Relaxed structures: I41/amd CaCrO4(100) on Fd-3m Ge(111)

2 cells of CaCrO4(100) on 6 of Ge(111), with [010] along [1-21]; the film is strained by −4.0% and −4.1% in the plane and +1.9% along its normal. The learned potential PET-MAD placed the film on the substrate, for up to three pairs of terminations. DFT then relaxed up to 6 Å on each side of the interface, with the rest of the substrate held and the rest of the film rigid, and the same atoms of each slab alone.

The strained slab of I41/amd CaCrO4(100) alone (20 Ca, 20 Cr and 80 O atoms), relaxed in r2SCAN+rVV10:
120
Lattice="0 6.9296 0 -12.0024 0 0 0 0 30.72" pbc="T T F"
O -7.311 2.341 6.742
O -1.31 2.64 6.741
O -0.711 5.809 6.741
O -6.713 6.109 6.742
O -2.791 0.265 7.72
O -11.232 1.254 7.721
O -5.232 3.729 7.72
O -8.792 4.72 7.718
Cr -6.29 2.489 7.969
Cr -0.288 2.495 7.968
Cr -7.734 5.96 7.968
Cr -1.733 5.954 7.967
O -8.728 0.328 8.135
O -5.296 1.192 8.136
Ca -3.27 2.448 8.116
Ca -9.271 2.537 8.116
O -11.297 3.793 8.132
O -2.727 4.657 8.13
Ca -4.753 5.912 8.115
Ca -10.754 6.001 8.115
O -1.201 2.295 9.319
O -7.203 2.69 9.319
O -6.822 5.758 9.319
O -0.821 6.154 9.318
O -9.748 2.458 10.4
O -3.747 2.525 10.4
O -10.278 5.925 10.399
O -4.276 5.995 10.399
O -2.291 4.68 11.649
O -8.293 0.307 11.656
O -2.294 0.324 11.707
O -11.73 1.198 11.707
O -5.732 1.216 11.658
Cr -10.739 2.484 11.699
Ca -7.72 2.491 11.659
Cr -4.737 2.504 11.698
Ca -1.718 2.496 11.659
O -11.734 3.772 11.65
O -5.73 3.789 11.699
O -8.295 4.663 11.7
Cr -9.288 5.948 11.698
Ca -6.305 5.961 11.659
Cr -3.286 5.968 11.698
Ca -0.304 5.956 11.659
O -9.825 2.499 13.041
O -3.823 2.499 13.041
O -10.202 5.954 13.04
O -4.201 5.954 13.04
O -7.203 2.501 13.985
O -1.202 2.501 13.985
O -6.824 5.95 13.985
O -0.823 5.95 13.985
O -8.664 0.355 15.347
O -2.663 0.355 15.347
O -11.365 1.166 15.343
O -5.364 1.166 15.343
Ca -9.319 2.494 15.352
Cr -6.309 2.494 15.351
Ca -3.318 2.494 15.352
Cr -0.308 2.494 15.351
O -11.362 3.82 15.357
O -5.361 3.82 15.357
O -8.664 4.633 15.361
O -2.663 4.633 15.361
Ca -10.709 5.959 15.353
Cr -7.717 5.958 15.352
Ca -4.708 5.959 15.353
Cr -1.716 5.958 15.352
O -7.201 2.49 16.718
O -1.2 2.49 16.718
O -6.824 5.963 16.719
O -0.823 5.963 16.719
O -9.825 2.485 17.663
O -3.824 2.485 17.663
O -10.204 5.966 17.663
O -4.203 5.966 17.663
O -8.299 0.314 19.037
O -2.297 0.314 19.037
O -11.726 1.205 19.038
O -5.725 1.205 19.038
Cr -10.739 2.494 19.005
Ca -7.724 2.492 19.038
Cr -4.738 2.494 19.005
Ca -1.722 2.492 19.038
O -11.732 3.779 19.014
O -5.73 3.779 19.014
O -8.296 4.669 19.006
O -2.294 4.669 19.006
Cr -9.287 5.955 19.003
Ca -6.303 5.957 19.037
Cr -3.285 5.955 19.003
Ca -0.301 5.957 19.037
O -9.755 2.507 20.308
O -3.753 2.507 20.308
O -10.269 5.941 20.307
O -4.268 5.941 20.307
O -7.207 2.502 21.381
O -1.206 2.502 21.381
O -6.817 5.935 21.379
O -0.816 5.935 21.379
Ca -9.287 2.488 22.582
Ca -3.286 2.488 22.582
Ca -10.741 5.949 22.582
Ca -4.74 5.949 22.582
O -8.745 0.303 22.788
O -2.744 0.303 22.788
O -11.281 1.203 22.788
O -5.279 1.203 22.788
Cr -6.304 2.486 22.753
Cr -0.302 2.486 22.753
O -11.282 3.768 22.825
O -5.28 3.768 22.825
O -8.743 4.669 22.821
O -2.742 4.669 22.821
Cr -7.72 5.95 22.75
Cr -1.719 5.95 22.75
O -7.327 2.472 23.986
O -1.326 2.472 23.986
O -6.698 5.965 23.986
O -0.697 5.965 23.986
